Relaxed crystal structures

Sc4Ni5Si (P4/m), relaxed in r2SCAN:
{"group": "P4/m", "cell": {"a": 6.943, "c": 3.028}, "sites": [["Si", "1a", 0, 0, 0], ["Sc", "4j", 0.4021, 0.1932, 0], ["Ni", "4k", 0.0936, 0.2539, 0.5], ["Ni", "1d", 0.5, 0.5, 0.5]]}

Sc4CoNi4Si (P4/m), relaxed in r2SCAN:
{"group": "P4/m", "cell": {"a": 6.929, "c": 3.038}, "sites": [["Si", "1a", 0, 0, 0], ["Sc", "4j", 0.4048, 0.1925, 0], ["Ni", "4k", 0.0992, 0.253, 0.5], ["Co", "1d", 0.5, 0.5, 0.5]]}

Sc5Co4Ni4Si2 (I41/a), relaxed in r2SCAN:
{"group": "I4_1/a", "origin": 1, "cell": {"a": 10.914, "c": 6.881}, "sites": [["Sc", "4a", 0, 0, 0], ["Sc", "16f", 0.2006, 0.6025, -0.0117], ["Si", "8c", 0, 0.25, 0.125], ["Ni", "16f", 0.1952, 0.8533, 0.1155], ["Co", "16f", 0.3993, 0.4538, 0.1234]]}

Ca4YNi8Si2 (I41/a), relaxed in r2SCAN:
{"group": "I4_1/a", "origin": 1, "cell": {"a": 11.402, "c": 7.096}, "sites": [["Y", "4a", 0, 0, 0], ["Ca", "16f", 0.2053, 0.6026, -0.0184], ["Si", "8c", 0, 0.25, 0.125], ["Ni", "16f", 0.1932, 0.8537, 0.1041], ["Ni", "16f", 0.4009, 0.4564, 0.1314]]}

Ca8Y2Ni16GeSi3 (P21/c), relaxed in r2SCAN:
{"group": "P2_1/c", "cell": {"a": 11.419, "b": 7.111, "c": 11.43, "beta": 89.84}, "sites": [["Y", "4e", 0.2505, 0.1246, 0.0005], ["Ca", "4e", 0.045, 0.108, 0.6024], ["Ca", "4e", 0.1478, 0.6414, 0.2957], ["Ca", "4e", 0.3531, 0.6442, 0.7059], ["Ca", "4e", 0.4554, 0.1062, 0.3976], ["Ni", "4e", 0.0575, 0.2349, 0.8505], ["Ni", "4e", 0.1067, 0.018, 0.1974], ["Ni", "4e", 0.1541, 0.7513, 0.0464], ["Ni", "4e", 0.2071, 0.494, 0.901], ["Ni", "4e", 0.2939, 0.4927, 0.0994], ["Ni", "4e", 0.35, 0.7561, 0.9568], ["Ni", "4e", 0.3966, 0.0212, 0.8079], ["Ni", "4e", 0.4432, 0.228, 0.1462], ["Si", "4e", 0.252, 0.251, 0.2498], ["Si", "2b", 0.5, 0, 0], ["Ge", "2a", 0, 0, 0]]}

Ca6Y4CoNi15GaSi3 (P-1), relaxed in r2SCAN:
{"group": "P-1", "cell": {"a": 11.417, "b": 7.152, "c": 11.414, "alpha": 89.85, "beta": 89.66, "gamma": 90.22}, "sites": [["Y", "2i", 0.2495, 0.1193, 0.0002], ["Y", "2i", 0.25, 0.3758, 0.5004], ["Y", "2i", 0.4553, 0.1104, 0.3935], ["Y", "2i", 0.4549, 0.3888, 0.894], ["Ca", "2i", 0.0463, 0.1058, 0.6018], ["Ca", "2i", 0.0486, 0.3893, 0.1019], ["Ca", "2i", 0.1495, 0.6393, 0.2967], ["Ca", "2i", 0.1493, 0.8549, 0.7952], ["Ca", "2i", 0.3473, 0.6396, 0.7038], ["Ca", "2i", 0.3475, 0.8573, 0.2035], ["Co", "2i", 0.0564, 0.2385, 0.85], ["Ni", "2i", 0.0577, 0.2637, 0.3498], ["Ni", "2i", 0.1046, 0.0122, 0.1981], ["Ni", "2i", 0.1045, 0.4786, 0.6981], ["Ni", "2i", 0.1542, 0.7466, 0.0462], ["Ni", "2i", 0.155, 0.7488, 0.5452], ["Ni", "2i", 0.2077, 0.4866, 0.9009], ["Ni", "2i", 0.2092, 0.0097, 0.3999], ["Ni", "2i", 0.3003, 0.49, 0.0965], ["Ni", "2i", 0.3, 0.0065, 0.5967], ["Ni", "2i", 0.3544, 0.7481, 0.957], ["Ni", "2i", 0.3539, 0.7503, 0.4568], ["Ni", "2i", 0.4006, 0.0165, 0.8077], ["Ni", "2i", 0.4004, 0.4811, 0.3075], ["Ni", "2i", 0.4459, 0.2326, 0.1456], ["Ni", "2i", 0.4459, 0.2677, 0.6457], ["Si", "2i", 0.2544, 0.2521, 0.249], ["Si", "2i", 0.2557, 0.2428, 0.7483], ["Si", "1d", 0.5, 0, 0], ["Si", "1h", 0.5, 0.5, 0.5], ["Ga", "1a", 0, 0, 0], ["Ga", "1g", 0, 0.5, 0.5]]}

Ca6Lu4CoNi15GaSi3 (P-1), relaxed in r2SCAN:
{"group": "P-1", "cell": {"a": 11.307, "b": 7.109, "c": 11.304, "alpha": 89.92, "beta": 89.65, "gamma": 90.01}, "sites": [["Lu", "2i", 0.2498, 0.1214, 0.0005], ["Lu", "2i", 0.2512, 0.3772, 0.5009], ["Lu", "2i", 0.4539, 0.113, 0.3965], ["Lu", "2i", 0.4533, 0.3867, 0.897], ["Ca", "2i", 0.0472, 0.1051, 0.6024], ["Ca", "2i", 0.0478, 0.3925, 0.1023], ["Ca", "2i", 0.1499, 0.6422, 0.2964], ["Ca", "2i", 0.1499, 0.8566, 0.7963], ["Ca", "2i", 0.3496, 0.6407, 0.7056], ["Ca", "2i", 0.3499, 0.8585, 0.205], ["Co", "2i", 0.0602, 0.2353, 0.8512], ["Ni", "2i", 0.0596, 0.2659, 0.3512], ["Ni", "2i", 0.1071, 0.0156, 0.1964], ["Ni", "2i", 0.1068, 0.4793, 0.6961], ["Ni", "2i", 0.1554, 0.7513, 0.0463], ["Ni", "2i", 0.1566, 0.7466, 0.5452], ["Ni", "2i", 0.2112, 0.4854, 0.902], ["Ni", "2i", 0.2119, 0.0141, 0.4011], ["Ni", "2i", 0.3034, 0.4902, 0.0962], ["Ni", "2i", 0.3035, 0.0092, 0.5964], ["Ni", "2i", 0.3562, 0.7498, 0.9588], ["Ni", "2i", 0.3559, 0.7506, 0.4583], ["Ni", "2i", 0.4015, 0.0194, 0.8082], ["Ni", "2i", 0.4012, 0.4798, 0.3078], ["Ni", "2i", 0.4453, 0.2348, 0.1452], ["Ni", "2i", 0.445, 0.2662, 0.6455], ["Si", "2i", 0.2549, 0.2525, 0.2502], ["Si", "2i", 0.2549, 0.2452, 0.7505], ["Si", "1d", 0.5, 0, 0], ["Si", "1h", 0.5, 0.5, 0.5], ["Ga", "1a", 0, 0, 0], ["Ga", "1g", 0, 0.5, 0.5]]}

Ca5Lu5Co2Ni14GaSi3 (P-1), relaxed in r2SCAN:
{"group": "P-1", "cell": {"a": 11.259, "b": 7.128, "c": 11.295, "alpha": 89.98, "beta": 89.33, "gamma": 89.87}, "sites": [["Lu", "2i", 0.2503, 0.1225, 0.0006], ["Lu", "2i", 0.2519, 0.3752, 0.5027], ["Lu", "2i", 0.4557, 0.1169, 0.3984], ["Lu", "2i", 0.4502, 0.3904, 0.8987], ["Lu", "2i", 0.3538, 0.8628, 0.2051], ["Ca", "2i", 0.0457, 0.1053, 0.6029], ["Ca", "2i", 0.0489, 0.3889, 0.1034], ["Ca", "2i", 0.1507, 0.6358, 0.3005], ["Ca", "2i", 0.1483, 0.8592, 0.7966], ["Ca", "2i", 0.349, 0.641, 0.7064], ["Co", "2i", 0.0504, 0.2414, 0.8544], ["Co", "2i", 0.1543, 0.7531, 0.0534], ["Ni", "2i", 0.0611, 0.2627, 0.3528], ["Ni", "2i", 0.1148, 0.0125, 0.1979], ["Ni", "2i", 0.1063, 0.4803, 0.6975], ["Ni", "2i", 0.156, 0.7463, 0.5468], ["Ni", "2i", 0.2088, 0.489, 0.9043], ["Ni", "2i", 0.2153, 0.0105, 0.3993], ["Ni", "2i", 0.3041, 0.4976, 0.101], ["Ni", "2i", 0.303, 0.0093, 0.5971], ["Ni", "2i", 0.3549, 0.7562, 0.963], ["Ni", "2i", 0.3549, 0.7528, 0.4549], ["Ni", "2i", 0.4031, 0.0226, 0.808], ["Ni", "2i", 0.4003, 0.4866, 0.306], ["Ni", "2i", 0.4452, 0.2318, 0.1457], ["Ni", "2i", 0.447, 0.2634, 0.6486], ["Si", "2i", 0.2585, 0.2502, 0.2506], ["Si", "2i", 0.2532, 0.2467, 0.7517], ["Si", "1d", 0.5, 0, 0], ["Si", "1h", 0.5, 0.5, 0.5], ["Ga", "1a", 0, 0, 0], ["Ga", "1g", 0, 0.5, 0.5]]}
